Relaxed structures from a DFT study of Mn on Mo's site in free-standing monolayer 2H-MoTe2

They can include metastable forms and reference structures, such as a clean host or a free molecule. Learned potentials proposed many of the starting structures, and made any amorphous part.

A slab (MnMo35Te72, net moment 3 μB), relaxed in r2SCAN+rVV10:
108
Lattice="21.2375 0 0 -10.6187 18.3922 0 0 0 20" pbc="T T F"
Te -1.766 5.192 8.117
Te 5.24 17.328 8.117
Te 3.554 2.045 8.19
Te 7.09 2.042 8.209
Te 10.621 2.044 8.2
Te 14.163 2.032 8.207
Te 1.763 5.121 8.198
Te 5.31 5.109 8.214
Te 8.854 5.109 8.205
Te 12.399 5.105 8.215
Te 15.942 5.114 8.208
Te -3.543 8.188 8.213
Te 0.008 8.188 8.217
Te 3.546 8.176 8.203
Te 7.084 8.173 8.204
Te 10.623 8.173 8.206
Te 14.161 8.175 8.2
Te -5.304 11.24 8.202
Te -1.767 11.246 8.2
Te 1.768 11.242 8.201
Te 5.311 11.235 8.204
Te 8.85 11.242 8.213
Te 12.396 11.234 8.208
Te -7.059 14.29 8.191
Te -3.534 14.304 8.211
Te -0.003 14.302 8.201
Te 3.533 14.293 8.216
Te 7.065 14.307 8.195
Te 10.626 14.295 8.191
Te -8.823 17.357 8.241
Te -5.285 17.363 8.193
Te -1.765 17.368 8.201
Te 1.757 17.369 8.213
Te -0.029 2.028 8.309
Te 17.726 2.029 8.273
Te 8.848 17.405 8.309
Mo 3.601 0.012 10
Mo 10.607 0.007 10.001
Mo 12.389 3.049 10.001
Mo 1.837 3.1 10
Mo 5.313 3.055 10.001
Mo 8.859 3.067 10.001
Mo 15.906 3.08 10
Mo -1.775 3.3 10
Mo -3.507 6.135 10.001
Mo -0.023 6.128 10.001
Mo 3.529 6.138 10.001
Mo 7.085 6.132 10.001
Mo 10.622 6.131 10.001
Mo 14.175 6.142 10.001
Mo -1.769 9.214 10.001
Mo 1.785 9.207 10.001
Mo 5.316 9.193 10
Mo 8.851 9.193 10
Mo 12.395 9.191 10
Mo 15.917 9.205 10.001
Mo 3.538 12.245 10
Mo -7.066 12.261 10
Mo -3.535 12.257 10.001
Mo -0.001 12.263 10.001
Mo 7.069 12.27 10
Mo 10.631 12.265 10
Mo -5.31 15.328 10
Mo -1.762 15.328 10.001
Mo 1.756 15.32 10
Mo 5.303 15.349 10
Mo 8.849 15.251 9.999
Mo 12.413 15.271 10
Mn -10.505 18.328 10
Mo 6.873 18.282 10
Mo -3.529 18.384 10.001
Mo 3.553 18.364 10
Te -0.029 2.027 11.691
Te 17.727 2.028 11.727
Te 8.849 17.405 11.689
Te 3.554 2.044 11.81
Te 7.089 2.042 11.792
Te 10.621 2.044 11.801
Te 14.163 2.032 11.793
Te 1.763 5.12 11.803
Te 5.31 5.109 11.787
Te 8.854 5.109 11.796
Te 12.399 5.105 11.786
Te 15.942 5.114 11.794
Te -3.543 8.188 11.788
Te 0.008 8.188 11.785
Te 3.546 8.176 11.798
Te 7.084 8.173 11.797
Te 10.622 8.173 11.795
Te 14.161 8.175 11.802
Te -5.304 11.24 11.799
Te -1.767 11.246 11.801
Te 1.769 11.242 11.8
Te 5.312 11.235 11.797
Te 8.85 11.242 11.787
Te 12.396 11.235 11.792
Te -7.059 14.291 11.809
Te -3.534 14.304 11.79
Te -0.002 14.302 11.801
Te 3.533 14.294 11.784
Te 7.065 14.307 11.804
Te 10.626 14.295 11.808
Te -8.824 17.357 11.759
Te -5.286 17.363 11.808
Te -1.765 17.368 11.8
Te 1.757 17.369 11.788
Te -1.766 5.192 11.883
Te 5.24 17.328 11.883

A slab (MnMo35Te72, net moment 5 μB), relaxed in r2SCAN+rVV10:
108
Lattice="21.2375 0 0 -10.6187 18.3922 0 0 0 20" pbc="T T F"
Te -1.765 5.177 8.137
Te 1.762 5.189 8.124
Te -5.246 17.331 8.129
Te 5.256 17.34 8.144
Te 7.074 2.035 8.208
Te 10.617 2.045 8.194
Te 14.159 2.039 8.212
Te 17.711 2.031 8.242
Te 5.292 5.111 8.207
Te 8.84 5.104 8.215
Te 12.391 5.106 8.212
Te 15.938 5.115 8.206
Te -3.546 8.187 8.209
Te -0.001 8.193 8.22
Te 3.546 8.188 8.21
Te 7.079 8.171 8.201
Te 10.617 8.168 8.202
Te 14.156 8.172 8.202
Te -5.303 11.234 8.196
Te -1.765 11.246 8.2
Te 1.768 11.247 8.2
Te 5.305 11.235 8.195
Te 8.844 11.231 8.215
Te 12.394 11.231 8.214
Te -7.062 14.291 8.202
Te -3.531 14.294 8.216
Te 0.002 14.302 8.195
Te 3.536 14.298 8.217
Te 7.065 14.29 8.2
Te 10.62 14.279 8.18
Te -1.76 17.369 8.213
Te 1.763 17.369 8.209
Te 0.003 2.034 8.347
Te 3.512 2.022 8.262
Te -8.823 17.362 8.276
Te 8.809 17.356 8.264
Mo 10.623 0.015 10
Mo 8.853 3.048 10
Mo 5.323 3.075 10
Mo 12.379 3.054 10
Mo 15.921 3.079 10
Mo -1.814 3.262 10
Mo 1.797 3.293 10
Mo -3.514 6.136 10
Mo 0 6.123 10
Mo 3.506 6.139 10
Mo 7.061 6.136 10
Mo 10.617 6.131 10
Mo 14.169 6.134 10
Mo -1.778 9.215 10
Mo 1.778 9.216 10
Mo 5.32 9.204 10
Mo 8.848 9.181 10
Mo 12.386 9.182 10
Mo 15.919 9.202 10
Mo -3.537 12.244 10
Mo 3.541 12.246 10
Mo -7.054 12.251 10
Mo 0.002 12.268 10
Mo 7.055 12.253 10
Mo 10.62 12.262 10
Mo 8.855 15.235 10
Mo 12.383 15.236 10
Mo -5.298 15.348 10
Mo -1.753 15.318 10
Mo 1.756 15.322 10
Mo 5.308 15.351 10
Mn 10.6 18.249 10.001
Mo -6.903 18.287 10
Mo 6.923 18.326 10.001
Mo -3.555 18.368 10
Mo 3.554 18.369 10
Te 0.003 2.034 11.652
Te 3.512 2.022 11.738
Te -8.823 17.362 11.724
Te 8.809 17.356 11.737
Te 7.074 2.035 11.792
Te 10.617 2.045 11.806
Te 14.159 2.039 11.788
Te 17.711 2.031 11.759
Te 5.292 5.111 11.793
Te 8.84 5.104 11.786
Te 12.391 5.106 11.789
Te 15.938 5.116 11.794
Te -3.546 8.187 11.791
Te -0.001 8.193 11.78
Te 3.546 8.188 11.791
Te 7.079 8.171 11.8
Te 10.617 8.168 11.799
Te 14.156 8.172 11.798
Te -5.303 11.234 11.804
Te -1.765 11.246 11.801
Te 1.768 11.247 11.801
Te 5.305 11.235 11.805
Te 8.844 11.231 11.785
Te 12.394 11.231 11.786
Te -7.062 14.291 11.798
Te -3.531 14.294 11.785
Te 0.002 14.302 11.805
Te 3.536 14.298 11.784
Te 7.066 14.29 11.801
Te 10.62 14.279 11.821
Te -1.76 17.369 11.787
Te 1.763 17.37 11.791
Te -1.765 5.178 11.863
Te 1.762 5.189 11.876
Te -5.246 17.331 11.871
Te 5.256 17.34 11.857

A slab (MnMo35Te72, charge +1, net moment 2 μB), relaxed in HSE06:
108
Lattice="21.0747 0 0 -10.5374 18.2512 0 0 0 20" pbc="T T F"
Te 3.543 2.046 8.213
Te 7.044 2.025 8.216
Te 10.543 2.032 8.205
Te 14.042 2.026 8.21
Te 17.553 2.024 8.215
Te -1.753 5.097 8.177
Te 1.764 5.116 8.157
Te 5.276 5.087 8.216
Te 8.787 5.073 8.212
Te 12.297 5.072 8.212
Te 15.809 5.073 8.218
Te -3.518 8.116 8.21
Te -0.002 8.11 8.228
Te 3.518 8.12 8.209
Te 7.031 8.115 8.205
Te 10.541 8.114 8.212
Te 14.048 8.111 8.203
Te -5.268 11.147 8.21
Te 5.26 11.144 8.21
Te 8.776 11.148 8.21
Te -1.758 11.152 8.205
Te 1.748 11.152 8.207
Te 12.298 11.155 8.219
Te -7 14.184 8.177
Te -3.515 14.194 8.229
Te -0.005 14.189 8.207
Te 3.496 14.186 8.214
Te 6.983 14.166 8.188
Te 10.53 14.189 8.215
Te -5.224 17.221 8.157
Te -1.747 17.238 8.209
Te 1.743 17.234 8.21
Te 5.222 17.216 8.188
Te 8.703 17.192 8.219
Te 0.023 2.041 8.305
Te -8.758 17.251 8.306
Mo 3.68 0.01 10
Mo 10.536 0.009 10
Mo 8.796 3.041 10
Mo 12.293 3.04 10
Mo 15.797 3.036 10
Mo -1.808 3.132 10
Mo 5.293 3.056 10
Mo 1.848 3.181 10
Mo -3.492 6.089 10
Mo 0.01 6.051 10
Mo 3.495 6.093 10
Mo 7.031 6.097 10
Mo 10.541 6.086 10
Mo 14.052 6.092 10
Mo -1.77 9.132 10
Mo 1.766 9.131 10
Mo 5.276 9.12 9.999
Mo 8.78 9.126 10
Mo 12.302 9.123 10
Mo 15.796 9.12 10
Mo -7.01 12.183 10
Mo -3.513 12.152 10
Mo -0.007 12.164 10
Mo 3.503 12.157 9.999
Mo 7.012 12.16 9.999
Mo 10.528 12.163 10
Mo -8.729 15.119 10
Mo 8.716 15.139 10
Mo -5.293 15.235 10
Mo -1.746 15.215 10
Mo 1.742 15.206 9.999
Mo 5.258 15.203 9.999
Mo -3.513 18.231 10
Mo 3.5 18.244 10
Mo 6.932 18.23 10
Mn 10.401 18.173 10
Te 0.023 2.041 11.695
Te -8.758 17.25 11.695
Te 3.543 2.046 11.787
Te 7.044 2.025 11.784
Te 10.543 2.032 11.795
Te 14.042 2.026 11.789
Te 17.553 2.024 11.785
Te -1.753 5.097 11.823
Te 1.764 5.117 11.842
Te 5.276 5.087 11.784
Te 8.787 5.073 11.787
Te 12.297 5.072 11.787
Te 15.809 5.073 11.781
Te -3.518 8.116 11.79
Te -0.002 8.11 11.771
Te 3.518 8.12 11.79
Te 7.031 8.115 11.794
Te 10.541 8.114 11.787
Te 14.048 8.111 11.796
Te -5.268 11.147 11.79
Te 5.26 11.144 11.789
Te 8.775 11.148 11.789
Te -1.758 11.152 11.795
Te 1.748 11.152 11.792
Te 12.298 11.155 11.781
Te -7 14.184 11.823
Te -3.515 14.194 11.771
Te -0.005 14.189 11.793
Te 3.496 14.186 11.784
Te 6.983 14.165 11.811
Te 10.529 14.189 11.784
Te -5.224 17.22 11.843
Te -1.746 17.238 11.79
Te 1.743 17.234 11.789
Te 5.222 17.216 11.811
Te 8.702 17.192 11.781

A slab (MnMo35Te72, charge +1, net moment 4 μB), relaxed in HSE06:
108
Lattice="21.0747 0 0 -10.5374 18.2512 0 0 0 20" pbc="T T F"
Te 3.535 2.031 8.224
Te 7.038 2.026 8.217
Te 10.537 2.033 8.2
Te 14.036 2.026 8.217
Te 17.54 2.032 8.224
Te -1.758 5.114 8.152
Te 1.758 5.114 8.152
Te 5.269 5.085 8.214
Te 8.782 5.074 8.215
Te 12.293 5.074 8.215
Te 15.806 5.085 8.214
Te -3.519 8.118 8.211
Te 0 8.108 8.231
Te 3.519 8.119 8.211
Te 7.03 8.115 8.204
Te 10.537 8.115 8.211
Te 14.045 8.115 8.204
Te -5.262 11.144 8.208
Te 5.262 11.144 8.207
Te -1.752 11.151 8.205
Te 1.752 11.151 8.205
Te 8.776 11.154 8.216
Te 12.299 11.154 8.216
Te -6.984 14.171 8.181
Te -3.502 14.188 8.225
Te 0 14.187 8.204
Te 3.502 14.188 8.225
Te 6.984 14.171 8.18
Te 10.537 14.198 8.218
Te -5.204 17.21 8.156
Te -1.741 17.236 8.211
Te 1.741 17.236 8.211
Te 5.205 17.21 8.155
Te 0 2.03 8.34
Te -8.699 17.217 8.262
Te 8.7 17.217 8.262
Mo 10.537 0.015 10
Mo 8.794 3.039 10
Mo 12.281 3.038 10
Mo 5.288 3.059 10
Mo 15.786 3.058 10
Mo -1.836 3.195 10
Mo 1.836 3.195 10
Mo 0 6.044 10
Mo -3.49 6.089 10
Mo 3.49 6.089 10
Mo 7.023 6.097 10
Mo 10.537 6.09 10
Mo 14.052 6.097 10
Mo -1.768 9.133 10
Mo 1.767 9.133 10
Mo 5.279 9.123 10
Mo 8.778 9.126 10
Mo 12.297 9.126 10
Mo 15.796 9.123 10
Mo 3.508 12.15 10
Mo -7.006 12.17 10
Mo -3.507 12.15 10
Mo 0 12.165 10
Mo 7.006 12.17 10
Mo 10.537 12.169 10
Mo -8.708 15.124 10
Mo 8.708 15.124 10
Mo -5.273 15.225 10
Mo -1.738 15.209 10
Mo 1.738 15.209 10
Mo 5.273 15.225 10
Mn 10.538 18.08 10
Mo -6.844 18.234 10
Mo -3.508 18.229 10
Mo 3.508 18.229 10
Mo 6.845 18.234 10
Te 0 2.03 11.66
Te -8.699 17.217 11.738
Te 8.699 17.216 11.737
Te 3.535 2.031 11.776
Te 7.039 2.026 11.783
Te 10.537 2.033 11.799
Te 14.036 2.025 11.783
Te 17.54 2.031 11.776
Te -1.758 5.114 11.848
Te 1.758 5.114 11.848
Te 5.269 5.085 11.786
Te 8.782 5.074 11.785
Te 12.293 5.074 11.785
Te 15.806 5.085 11.786
Te -3.519 8.119 11.788
Te 0 8.108 11.769
Te 3.519 8.119 11.788
Te 7.03 8.115 11.795
Te 10.537 8.115 11.789
Te 14.045 8.115 11.796
Te -5.262 11.144 11.792
Te 5.262 11.144 11.792
Te -1.752 11.151 11.795
Te 1.752 11.151 11.794
Te 8.776 11.154 11.784
Te 12.298 11.154 11.784
Te -6.984 14.171 11.819
Te -3.502 14.188 11.775
Te 0 14.187 11.796
Te 3.502 14.188 11.775
Te 6.984 14.171 11.819
Te 10.537 14.198 11.782
Te -5.204 17.21 11.844
Te -1.741 17.236 11.789
Te 1.741 17.236 11.789
Te 5.205 17.21 11.844

A slab (MnMo35Te72, charge +1, net moment 6 μB), relaxed in HSE06:
108
Lattice="21.0747 0 0 -10.5374 18.2512 0 0 0 20" pbc="T T F"
Te 3.519 2.031 8.235
Te 7.035 2.022 8.217
Te 10.538 2.032 8.202
Te 14.041 2.022 8.215
Te 17.557 2.031 8.236
Te -1.76 5.139 8.151
Te 1.761 5.138 8.152
Te 5.269 5.081 8.216
Te 8.781 5.069 8.216
Te 12.294 5.069 8.216
Te 15.807 5.081 8.216
Te -3.52 8.124 8.211
Te 0 8.123 8.229
Te 3.52 8.124 8.211
Te 7.029 8.109 8.202
Te 10.538 8.112 8.216
Te 14.046 8.109 8.202
Te -5.261 11.141 8.211
Te 5.262 11.141 8.211
Te 8.771 11.148 8.215
Te 12.304 11.148 8.216
Te -1.751 11.156 8.204
Te 1.752 11.156 8.204
Te -6.968 14.158 8.151
Te -3.502 14.19 8.229
Te 0 14.19 8.204
Te 3.503 14.189 8.228
Te 6.968 14.158 8.151
Te 10.538 14.188 8.234
Te -5.207 17.207 8.152
Te -1.741 17.237 8.211
Te 1.742 17.237 8.211
Te 5.207 17.207 8.15
Te 0 2.104 8.296
Te -8.713 17.199 8.295
Te 8.715 17.2 8.295
Mn 0.001 -0.002 9.999
Mo 10.537 0.015 10.001
Mo 8.791 3.034 10.001
Mo 12.285 3.033 10.001
Mo 5.288 3.054 10.001
Mo 15.786 3.053 10
Mo -1.818 3.221 10
Mo 1.82 3.22 10
Mo -3.49 6.097 10.001
Mo 0 6.064 10.001
Mo 3.492 6.096 10.001
Mo 7.023 6.095 10.001
Mo 10.538 6.084 10.001
Mo 14.053 6.096 10.001
Mo -1.768 9.141 10.001
Mo 1.769 9.141 10.001
Mo 5.282 9.118 10
Mo 8.77 9.122 10
Mo 12.305 9.122 10
Mo 15.793 9.118 10.001
Mo -3.505 12.149 10.001
Mo 3.505 12.149 10
Mo 10.538 12.145 10
Mo -7.003 12.18 10
Mo 0 12.168 10.001
Mo 7.003 12.18 10
Mo -8.658 15.066 10
Mo 8.659 15.066 9.999
Mo -5.286 15.219 10.001
Mo -1.737 15.212 10.001
Mo 1.737 15.212 10
Mo 5.286 15.219 10
Mo -6.839 18.217 10
Mo -3.512 18.226 10.001
Mo 3.513 18.226 10
Mo 6.838 18.215 9.999
Te 0 2.103 11.704
Te -8.714 17.199 11.705
Te 8.715 17.199 11.703
Te 3.519 2.031 11.766
Te 7.035 2.022 11.785
Te 10.538 2.032 11.8
Te 14.041 2.021 11.785
Te 17.557 2.031 11.764
Te -1.76 5.138 11.85
Te 1.761 5.137 11.849
Te 5.269 5.081 11.786
Te 8.781 5.07 11.786
Te 12.294 5.069 11.785
Te 15.807 5.081 11.785
Te -3.52 8.124 11.79
Te 0 8.123 11.772
Te 3.52 8.124 11.79
Te 7.029 8.11 11.799
Te 10.538 8.112 11.785
Te 14.046 8.109 11.8
Te -5.262 11.141 11.79
Te 5.262 11.141 11.79
Te 8.771 11.149 11.784
Te 12.304 11.149 11.785
Te -1.751 11.156 11.798
Te 1.752 11.156 11.797
Te -6.968 14.158 11.849
Te -3.503 14.19 11.772
Te 0 14.19 11.798
Te 3.503 14.19 11.772
Te 6.969 14.158 11.848
Te 10.538 14.189 11.765
Te -5.208 17.207 11.849
Te -1.742 17.237 11.791
Te 1.742 17.237 11.79
Te 5.208 17.206 11.849

A slab (MnMo35Te72, charge +1), relaxed in HSE06:
108
Lattice="21.0747 0 0 -10.5374 18.2512 0 0 0 20" pbc="T T F"
Te 3.524 2.035 8.213
Te 7.031 2.026 8.214
Te 10.536 2.03 8.206
Te 14.04 2.026 8.214
Te 17.547 2.035 8.213
Te -1.76 5.104 8.181
Te 1.757 5.104 8.181
Te 5.27 5.077 8.214
Te 8.781 5.07 8.212
Te 12.291 5.07 8.212
Te 15.802 5.077 8.214
Te -3.518 8.117 8.211
Te -0.001 8.116 8.221
Te 3.516 8.117 8.211
Te 7.026 8.109 8.206
Te 10.536 8.11 8.212
Te 14.046 8.11 8.205
Te -5.267 11.146 8.211
Te 5.265 11.146 8.211
Te 8.775 11.146 8.214
Te 12.298 11.147 8.214
Te -1.755 11.154 8.207
Te 1.753 11.154 8.208
Te -6.997 14.175 8.181
Te -3.509 14.192 8.221
Te -0.001 14.193 8.208
Te 3.507 14.192 8.221
Te 6.995 14.175 8.182
Te 10.536 14.179 8.213
Te -5.238 17.221 8.181
Te -1.75 17.237 8.211
Te 1.748 17.238 8.211
Te 5.236 17.222 8.182
Te -0.002 2.061 8.265
Te -8.754 17.219 8.265
Te 8.75 17.22 8.264
Mo 10.536 0.008 10
Mn 21.072 -0.001 10
Mo 5.276 3.046 10
Mo 8.786 3.039 10
Mo 12.287 3.039 10
Mo 15.795 3.047 10
Mo -1.806 3.127 10
Mo 1.802 3.126 10
Mo -3.504 6.089 10
Mo -0.002 6.07 10
Mo 3.502 6.089 10
Mo 7.025 6.089 10
Mo 10.536 6.083 10
Mo 14.047 6.09 10
Mo -1.764 9.132 10
Mo 1.763 9.132 10
Mo 5.275 9.12 10
Mo 8.775 9.121 10
Mo 12.297 9.12 10
Mo 15.797 9.12 10
Mo -7.016 12.172 10
Mo -3.511 12.157 10
Mo -0.001 12.167 10
Mo 3.509 12.158 10
Mo 7.015 12.171 10
Mo 10.536 12.156 10
Mo -8.732 15.124 10
Mo 8.73 15.126 10
Mo -5.281 15.215 10
Mo -1.748 15.212 10
Mo 1.747 15.211 10
Mo 5.278 15.215 10
Mo -6.929 18.248 10
Mo -3.513 18.239 10
Mo 3.511 18.241 10
Mo 6.927 18.249 10
Te -0.002 2.061 11.735
Te -8.754 17.22 11.735
Te 8.75 17.22 11.736
Te 3.524 2.034 11.787
Te 7.031 2.026 11.786
Te 10.536 2.03 11.794
Te 14.04 2.026 11.787
Te 17.547 2.035 11.787
Te -1.76 5.104 11.819
Te 1.757 5.104 11.819
Te 5.27 5.076 11.786
Te 8.781 5.07 11.788
Te 12.291 5.07 11.788
Te 15.802 5.077 11.786
Te -3.518 8.117 11.789
Te -0.001 8.116 11.779
Te 3.516 8.117 11.79
Te 7.026 8.109 11.794
Te 10.536 8.11 11.788
Te 14.046 8.11 11.795
Te -5.266 11.146 11.789
Te 5.265 11.146 11.789
Te 8.775 11.146 11.787
Te 12.298 11.147 11.786
Te -1.755 11.154 11.793
Te 1.753 11.154 11.793
Te -6.997 14.175 11.819
Te -3.509 14.192 11.779
Te -0.001 14.193 11.792
Te 3.507 14.192 11.78
Te 6.995 14.175 11.819
Te 10.536 14.179 11.787
Te -5.238 17.221 11.819
Te -1.75 17.237 11.79
Te 1.748 17.238 11.789
Te 5.236 17.222 11.818

A slab (MnMo35Te72, net moment 1 μB), relaxed in HSE06:
108
Lattice="21.0747 0 0 -10.5374 18.2512 0 0 0 20" pbc="T T F"
Te 3.536 2.045 8.221
Te 7.031 2.022 8.22
Te 10.54 2.029 8.208
Te 14.048 2.023 8.213
Te 17.567 2.026 8.22
Te -1.747 5.098 8.182
Te 1.763 5.131 8.169
Te 5.266 5.088 8.219
Te 8.779 5.07 8.216
Te 12.294 5.068 8.215
Te 15.812 5.07 8.219
Te -3.514 8.114 8.213
Te -0.001 8.123 8.224
Te 3.516 8.133 8.206
Te 7.026 8.116 8.207
Te 10.537 8.113 8.216
Te 14.048 8.108 8.207
Te -5.268 11.147 8.215
Te 5.259 11.148 8.211
Te -1.757 11.156 8.206
Te 1.749 11.158 8.207
Te 8.774 11.152 8.212
Te 12.297 11.153 8.218
Te -6.996 14.18 8.175
Te -3.509 14.193 8.224
Te -0.003 14.193 8.207
Te 3.496 14.189 8.216
Te 6.977 14.164 8.179
Te 10.534 14.195 8.231
Te -5.232 17.217 8.173
Te -1.747 17.236 8.209
Te 1.746 17.236 8.211
Te 5.227 17.214 8.186
Te 8.717 17.19 8.242
Te 0.033 2.028 8.301
Te -8.76 17.242 8.28
Mo 3.65 0.001 10
Mo 10.538 0.004 9.999
Mo 8.792 3.038 10
Mo 12.295 3.036 10
Mo 15.804 3.036 10
Mo -1.784 3.124 10.001
Mo 5.287 3.06 10
Mo 1.83 3.185 10.001
Mo -3.493 6.086 10
Mo -0.001 6.081 10
Mo 3.497 6.122 10
Mo 7.026 6.1 10
Mo 10.538 6.084 10
Mo 14.051 6.087 10
Mo -1.766 9.138 10
Mo 1.766 9.142 10
Mo 5.272 9.128 10
Mo 8.776 9.129 10
Mo 12.301 9.122 10
Mo 15.799 9.117 10
Mo -7.015 12.18 10
Mo -3.509 12.157 10
Mo -0.005 12.169 10
Mo 3.502 12.161 10
Mo 7.009 12.166 10
Mo 10.531 12.155 10
Mo -8.709 15.133 10
Mo 8.691 15.13 10
Mo -5.282 15.208 10
Mo -1.744 15.213 9.999
Mo 1.744 15.208 9.999
Mo 5.26 15.201 10
Mo -3.506 18.225 9.999
Mo 3.506 18.239 10
Mo 6.926 18.231 10
Mn 10.464 18.166 10.003
Te 0.033 2.029 11.702
Te -8.759 17.241 11.722
Te 3.536 2.045 11.78
Te 7.031 2.022 11.78
Te 10.54 2.029 11.791
Te 14.048 2.023 11.786
Te 17.567 2.026 11.781
Te -1.747 5.098 11.818
Te 1.763 5.132 11.831
Te 5.266 5.089 11.781
Te 8.779 5.07 11.784
Te 12.294 5.068 11.785
Te 15.811 5.07 11.781
Te -3.514 8.114 11.787
Te -0.001 8.123 11.775
Te 3.516 8.133 11.794
Te 7.026 8.116 11.792
Te 10.537 8.113 11.784
Te 14.048 8.108 11.793
Te -5.268 11.147 11.785
Te 5.259 11.148 11.788
Te -1.757 11.156 11.793
Te 1.749 11.159 11.793
Te 8.774 11.152 11.787
Te 12.297 11.153 11.782
Te -6.996 14.18 11.825
Te -3.509 14.193 11.775
Te -0.003 14.193 11.792
Te 3.496 14.189 11.783
Te 6.977 14.164 11.82
Te 10.534 14.195 11.769
Te -5.232 17.217 11.827
Te -1.747 17.236 11.79
Te 1.746 17.235 11.788
Te 5.227 17.214 11.814
Te 8.716 17.19 11.76

A slab (MnMo35Te72, net moment 3 μB), relaxed in HSE06:
108
Lattice="21.0747 0 0 -10.5374 18.2512 0 0 0 20" pbc="T T F"
Te -1.754 5.167 8.119
Te 5.182 17.189 8.118
Te 3.523 2.031 8.207
Te 7.033 2.028 8.215
Te 10.536 2.029 8.203
Te 14.05 2.015 8.211
Te 1.749 5.098 8.2
Te 5.267 5.072 8.219
Te 8.785 5.07 8.21
Te 12.304 5.064 8.223
Te 15.819 5.076 8.212
Te -3.519 8.129 8.219
Te 0.006 8.132 8.22
Te 3.517 8.118 8.209
Te 7.029 8.109 8.209
Te 10.539 8.108 8.21
Te 14.05 8.112 8.204
Te 5.265 11.146 8.207
Te 12.3 11.146 8.214
Te -5.264 11.152 8.205
Te -1.756 11.16 8.204
Te 1.75 11.156 8.205
Te 8.779 11.154 8.218
Te -6.998 14.174 8.194
Te -3.507 14.192 8.216
Te -0.007 14.191 8.203
Te 3.496 14.179 8.219
Te 6.996 14.188 8.198
Te 10.542 14.185 8.204
Te -8.721 17.202 8.225
Te -5.237 17.227 8.195
Te -1.754 17.234 8.205
Te 1.736 17.235 8.218
Te -0.027 2.044 8.304
Te 17.59 2.014 8.292
Te 8.748 17.252 8.301
Mo 3.586 -0.001 10.001
Mo 10.52 0.009 9.998
Mo 5.274 3.036 10
Mo 8.79 3.043 9.999
Mo 12.289 3.02 9.998
Mo 1.818 3.103 10.002
Mo 15.772 3.062 10
Mo -1.759 3.3 10.002
Mo -3.484 6.094 10
Mo -0.019 6.093 10.001
Mo 3.502 6.097 10
Mo 7.029 6.086 9.999
Mo 10.538 6.084 9.998
Mo 14.068 6.097 9.999
Mo -1.758 9.147 9.999
Mo 1.768 9.14 9.999
Mo 5.274 9.123 9.998
Mo 8.782 9.121 9.998
Mo 12.297 9.118 9.998
Mo 15.791 9.136 9.999
Mo 3.505 12.149 9.997
Mo -7.01 12.163 9.998
Mo -3.511 12.161 9.998
Mo -0.005 12.17 9.998
Mo 7.008 12.17 9.997
Mo 10.547 12.167 9.998
Mo -8.743 15.145 9.999
Mo 8.76 15.125 9.999
Mo -5.267 15.209 9.999
Mo -1.751 15.21 9.998
Mo 1.736 15.199 9.997
Mo 5.248 15.221 9.998
Mo 6.797 18.128 10
Mn -10.414 18.175 10.002
Mo -3.502 18.242 9.999
Mo 3.515 18.223 9.998
Te -0.028 2.045 11.701
Te 17.589 2.013 11.709
Te 8.747 17.251 11.7
Te 3.524 2.031 11.795
Te 7.035 2.028 11.784
Te 10.536 2.028 11.794
Te 14.049 2.015 11.786
Te 1.75 5.099 11.802
Te 5.268 5.073 11.78
Te 8.785 5.071 11.786
Te 12.303 5.064 11.774
Te 15.818 5.076 11.787
Te -3.52 8.13 11.779
Te 0.006 8.133 11.779
Te 3.517 8.119 11.789
Te 7.029 8.11 11.788
Te 10.539 8.109 11.786
Te 14.049 8.112 11.793
Te 5.265 11.146 11.788
Te 12.3 11.146 11.782
Te -5.264 11.152 11.792
Te -1.756 11.161 11.793
Te 1.75 11.157 11.791
Te 8.779 11.154 11.777
Te -6.998 14.173 11.803
Te -3.507 14.192 11.781
Te -0.007 14.191 11.792
Te 3.496 14.179 11.776
Te 6.996 14.187 11.798
Te 10.541 14.184 11.794
Te -8.72 17.2 11.777
Te -5.235 17.226 11.804
Te -1.753 17.234 11.791
Te 1.735 17.234 11.778
Te -1.754 5.168 11.882
Te 5.181 17.188 11.879
